Relaxed point defects in SrBi2Te4 (R-3m)

Each is one defect in a periodic cell, named by the atoms that it adds and removes. Nearby atoms may have rearranged, and its site needn't be the most stable one. Unless it was free, the lattice is the bulk crystal's, which may come from another functional.

Sr in place of one Te atom (Bi14Sr8Te27, charge -2), loosely relaxed in r2SCAN+rVV10:
49
Lattice="-11.2052 -3.8816 0 -8.9642 7.7632 0 -2.241 -1.2939 -14.3927" pbc="T T T"
Sr -15.623 -1.299 -14.364
Sr -6.721 -1.279 -14.38
Sr -13.504 2.638 -14.374
Sr -8.951 2.596 -14.357
Sr -11.204 6.464 -14.379
Sr -11.212 -1.298 -14.325
Sr -17.988 2.532 -14.34
Te -17.859 -0.083 -12.453
Te -4.459 -0.01 -12.456
Te -13.422 0.091 -12.478
Te -15.789 3.903 -12.485
Te -11.222 3.894 -12.472
Te -11.262 -3.894 -12.409
Te -8.95 0.005 -12.397
Bi -15.706 1.315 -10.463
Bi -8.97 -2.632 -10.403
Bi -11.243 1.321 -10.409
Bi -6.654 1.306 -10.39
Bi -13.256 5.28 -10.211
Bi -13.447 -2.757 -10.077
Bi -9.157 5.236 -10.127
Te -11.184 -1.251 -8.727
Te -6.67 -1.307 -8.744
Te -15.662 -1.229 -8.707
Te -17.938 2.572 -8.737
Te -13.443 2.631 -8.745
Te -8.941 2.584 -8.723
Sr -11.227 6.435 -7.694
Te -13.465 -0.036 -5.762
Te -15.682 3.865 -5.758
Te -11.199 -3.881 -5.691
Te -8.962 -0.022 -5.744
Te -4.515 0 -5.693
Te -11.219 3.825 -5.677
Te -6.769 3.87 -5.75
Bi -15.683 1.296 -4.087
Bi -13.472 -2.581 -4.037
Bi -8.833 -2.544 -4.038
Bi -11.238 1.154 -4.035
Bi -6.824 1.377 -4.02
Bi -13.438 5.15 -4.023
Bi -8.943 5.177 -4.029
Te -11.176 -1.285 -2.078
Te -17.932 2.577 -2.079
Te -13.457 2.574 -2.077
Te -8.972 2.576 -2.051
Te -4.477 2.6 -2.061
Te -11.218 6.479 -2.08
Te -6.745 -1.314 -2.045

Sr in place of one Te atom (Bi14Sr8Te27, charge +1, atomic moments summing to 0.7 μB), loosely relaxed in r2SCAN+rVV10:
49
Lattice="-11.2052 -3.8816 0 -8.9642 7.7632 0 -2.241 -1.2939 -14.3927" pbc="T T T"
Sr -11.176 -1.316 -14.386
Sr -6.74 -1.308 -14.383
Sr -8.947 2.587 -14.365
Sr -11.213 6.432 -14.384
Te -11.205 -3.891 -12.412
Te -17.873 -0.038 -12.392
Te -13.435 -0.02 -12.364
Te -8.962 0.008 -12.362
Te -4.489 0.009 -12.401
Te -15.735 3.846 -12.432
Te -11.222 3.859 -12.385
Bi -13.399 -2.445 -10.536
Bi -8.929 -2.557 -10.372
Bi -15.738 1.385 -10.38
Bi -6.69 1.362 -10.373
Bi -11.167 1.405 -10.299
Bi -13.355 5.293 -10.301
Bi -9.076 5.341 -10.265
Te -15.614 -1.259 -8.745
Te -11.2 -1.291 -8.733
Te -6.689 -1.262 -8.707
Te -17.942 2.622 -8.698
Te -13.429 2.674 -8.696
Te -8.943 2.699 -8.689
Sr -11.242 6.385 -7.655
Te -15.678 3.84 -5.75
Te -11.229 -3.912 -5.689
Te -13.479 -0.064 -5.743
Te -8.982 -0.044 -5.745
Te -4.527 -0.032 -5.686
Te -11.215 3.802 -5.661
Te -6.761 3.864 -5.741
Bi -15.696 1.27 -4.082
Bi -13.501 -2.601 -4.031
Bi -8.837 -2.575 -4.044
Bi -11.236 1.097 -4.024
Bi -6.85 1.371 -4.023
Bi -13.447 5.11 -4.026
Bi -8.951 5.172 -4.016
Te -11.181 -1.321 -2.064
Te -6.741 -1.338 -2.072
Te -13.432 2.543 -2.07
Te -17.943 2.565 -2.069
Te -8.963 2.555 -2.051
Te -4.506 2.562 -2.063
Te -11.222 6.448 -2.041
Sr -13.445 -0.027 -0.027
Sr -15.701 3.816 -0.019
Sr -11.228 3.884 -0.007

Sr in place of one Te atom (Bi14Sr8Te27, charge +3, atomic moments summing to 0.5 μB), relaxed in r2SCAN+rVV10:
49
Lattice="-11.2052 -3.8816 0 -8.9642 7.7632 0 -2.241 -1.2939 -14.3927" pbc="T T T"
Te -11.171 -3.868 -12.38
Te -4.497 0.043 -12.374
Te -15.695 3.854 -12.354
Te -11.208 3.858 -12.388
Te -17.916 0.029 -12.328
Te -13.479 0 -12.328
Te -8.956 0.012 -12.326
Bi -13.584 5.115 -10.552
Bi -13.408 -2.36 -10.483
Bi -8.817 5.124 -10.463
Bi -9.028 -2.548 -10.323
Bi -6.681 1.244 -10.32
Bi -11.138 1.385 -10.308
Bi -15.69 1.325 -10.223
Te -15.627 -1.288 -8.665
Te -11.22 -1.25 -8.679
Te -6.672 -1.31 -8.701
Te -17.963 2.602 -8.662
Te -13.408 2.684 -8.688
Te -8.923 2.657 -8.674
Sr -11.251 6.381 -7.622
Te -8.978 -0.039 -5.751
Te -11.235 -3.906 -5.704
Te -13.482 -0.048 -5.746
Te -4.518 -0.025 -5.697
Te -11.218 3.812 -5.666
Te -15.674 3.858 -5.748
Te -6.766 3.886 -5.749
Bi -15.7 1.281 -4.088
Bi -13.496 -2.59 -4.041
Bi -8.819 -2.566 -4.04
Bi -11.234 1.09 -4.033
Bi -6.86 1.397 -4.042
Bi -13.446 5.129 -4.027
Bi -8.958 5.185 -4.027
Te -11.184 -1.305 -2.064
Te -6.737 -1.297 -2.082
Te -17.947 2.573 -2.065
Te -13.438 2.563 -2.058
Te -8.964 2.552 -2.071
Te -4.508 2.58 -2.069
Te -11.217 6.474 -2.033
Sr -13.451 -0.014 -0.073
Sr -15.715 3.867 -0.082
Sr -11.204 3.895 -0.057
Sr -8.938 -0.005 0
Sr -4.493 0.021 -0.009
Sr -6.725 3.865 -0.02
Sr -8.961 7.756 -0.007

Sr in place of one Te atom (Bi14Sr8Te27, charge -1, atomic moments summing to 0.7 μB), relaxed in r2SCAN+rVV10:
49
Lattice="-11.2052 -3.8816 0 -8.9642 7.7632 0 -2.241 -1.2939 -14.3927" pbc="T T T"
Sr -13.431 -5.17 -14.386
Sr -15.622 -1.289 -14.367
Sr -6.707 -1.261 -14.371
Sr -8.939 2.59 -14.374
Sr -13.494 2.657 -14.38
Sr -11.215 -1.293 -14.314
Sr -17.973 2.544 -14.35
Te -13.436 0.129 -12.458
Te -15.773 3.921 -12.464
Te -11.189 3.89 -12.456
Te -11.244 -3.894 -12.386
Te -17.87 -0.07 -12.441
Te -8.944 0.008 -12.38
Te -4.433 0 -12.418
Bi -15.727 1.307 -10.452
Bi -8.98 -2.639 -10.393
Bi -11.244 1.277 -10.393
Bi -6.656 1.289 -10.377
Bi -13.257 5.197 -10.31
Bi -9.171 5.164 -10.203
Bi -13.469 -2.703 -10.086
Te -11.187 -1.267 -8.703
Te -6.635 -1.319 -8.75
Te -15.678 -1.219 -8.697
Te -17.978 2.564 -8.742
Te -13.447 2.611 -8.749
Te -8.939 2.559 -8.723
Sr -11.253 6.463 -7.703
Te -13.468 -0.035 -5.763
Te -15.679 3.87 -5.761
Te -11.204 -3.882 -5.689
Te -8.961 -0.021 -5.744
Te -4.53 0.004 -5.682
Te -11.223 3.841 -5.69
Te -6.765 3.875 -5.747
Bi -15.683 1.292 -4.09
Bi -13.478 -2.586 -4.039
Bi -8.827 -2.542 -4.03
Bi -11.235 1.151 -4.042
Bi -6.838 1.39 -4.007
Bi -13.447 5.141 -4.029
Bi -8.946 5.183 -4.029
Te -11.172 -1.278 -2.082
Te -17.93 2.579 -2.081
Te -13.449 2.578 -2.082
Te -4.474 2.603 -2.063
Te -11.21 6.496 -2.072
Te -6.742 -1.306 -2.042
Te -8.972 2.575 -2.049

Bi in place of one Sr atom (Bi33Sr15Te64, charge +1), relaxed in r2SCAN+rVV10:
112
Lattice="8.9642 -5.1755 -14.3927 0 10.3509 -14.3927 8.9642 5.1755 14.3927" pbc="T T T"
Te 8.964 5.177 -23.042
Te 8.964 2.577 -20.104
Te 6.721 6.466 -20.108
Te 11.217 6.478 -20.097
Bi 8.963 0.008 -18.466
Bi 4.492 7.751 -18.47
Bi 13.433 7.752 -18.459
Bi 6.709 3.868 -18.434
Bi 11.216 3.87 -18.436
Bi 8.96 7.774 -18.434
Te 8.971 -2.677 -16.367
Te 6.73 1.287 -16.425
Te 11.21 1.291 -16.428
Te 4.486 5.179 -16.426
Te 8.97 5.175 -16.425
Te 13.453 5.176 -16.428
Te 2.173 9.101 -16.377
Te 6.723 9.061 -16.427
Te 11.213 9.058 -16.426
Te 15.772 9.101 -16.357
Sr 6.727 -1.304 -14.392
Sr 4.482 2.588 -14.393
Sr 8.964 2.589 -14.386
Sr 2.237 6.479 -14.394
Sr 6.725 6.47 -14.386
Sr 11.205 6.469 -14.386
Sr 13.454 10.348 -14.392
Te 8.957 -0.003 -12.352
Te 4.474 7.767 -12.352
Te 6.716 3.882 -12.347
Te 11.201 3.883 -12.347
Te 8.96 7.764 -12.347
Te 13.444 7.764 -12.347
Bi 8.958 -2.577 -10.315
Bi 6.725 1.309 -10.328
Bi 11.2 1.308 -10.33
Bi 4.493 5.181 -10.328
Bi 8.965 5.18 -10.317
Bi 13.438 5.178 -10.326
Bi 2.247 9.056 -10.316
Bi 6.73 9.053 -10.329
Bi 11.201 9.053 -10.325
Bi 15.684 9.062 -10.314
Te 6.712 -1.29 -8.661
Te 11.204 -1.293 -8.675
Te 4.476 2.591 -8.672
Te 8.96 2.588 -8.662
Te 13.446 2.585 -8.671
Te 2.236 6.468 -8.666
Te 6.718 6.473 -8.66
Te 11.205 6.471 -8.659
Te 15.688 6.469 -8.667
Te 4.481 10.355 -8.672
Te 8.962 10.355 -8.67
Te 13.441 10.359 -8.661
Te 4.485 -0.009 -5.731
Te 8.966 -0.005 -5.723
Te 13.448 -0.004 -5.721
Te 2.24 3.881 -5.726
Te 6.724 3.879 -5.734
Te 11.209 3.877 -5.733
Te 15.691 3.881 -5.727
Te 4.483 7.765 -5.721
Te 8.968 7.763 -5.731
Te 13.452 7.76 -5.721
Te 6.724 11.644 -5.719
Te 11.216 11.64 -5.732
Bi 2.243 1.288 -4.079
Bi 6.727 1.297 -4.069
Bi 11.198 1.297 -4.065
Bi 15.681 1.294 -4.076
Bi 4.49 5.172 -4.068
Bi 8.963 5.17 -4.076
Bi 13.435 5.169 -4.065
Bi 6.728 9.043 -4.064
Bi 11.203 9.041 -4.065
Bi 8.97 12.927 -4.078
Te 4.484 2.586 -2.046
Te 8.967 2.586 -2.047
Te 13.454 2.583 -2.041
Te 6.727 6.468 -2.046
Te 11.212 6.469 -2.046
Te 8.971 10.353 -2.041
Bi 0 0 0
Sr 4.474 0.003 -0.002
Sr 8.964 0 0
Sr 2.239 3.876 -0.001
Sr 6.723 3.881 -0.007
Sr 11.203 3.881 -0.007
Sr 4.482 7.763 0
Sr 8.964 7.761 -0.007
Sr 6.725 11.649 0.001
Te 2.155 1.248 1.964
Te 15.755 1.249 1.984
Te 6.714 1.292 2.033
Te 11.205 1.29 2.034
Te 4.475 5.174 2.034
Te 8.958 5.175 2.032
Te 13.442 5.171 2.033
Te 6.718 9.06 2.035
Te 11.198 9.063 2.032
Te 8.957 13.026 1.975
Bi 8.968 2.576 4.041
Bi 6.713 6.481 4.042
Bi 11.219 6.482 4.041
Bi 4.496 2.599 4.067
Bi 13.435 2.599 4.078
Bi 8.965 10.343 4.072
Te 6.712 3.873 5.703
Te 11.205 3.883 5.715
Te 8.964 7.773 5.71
Te 8.964 5.172 8.649
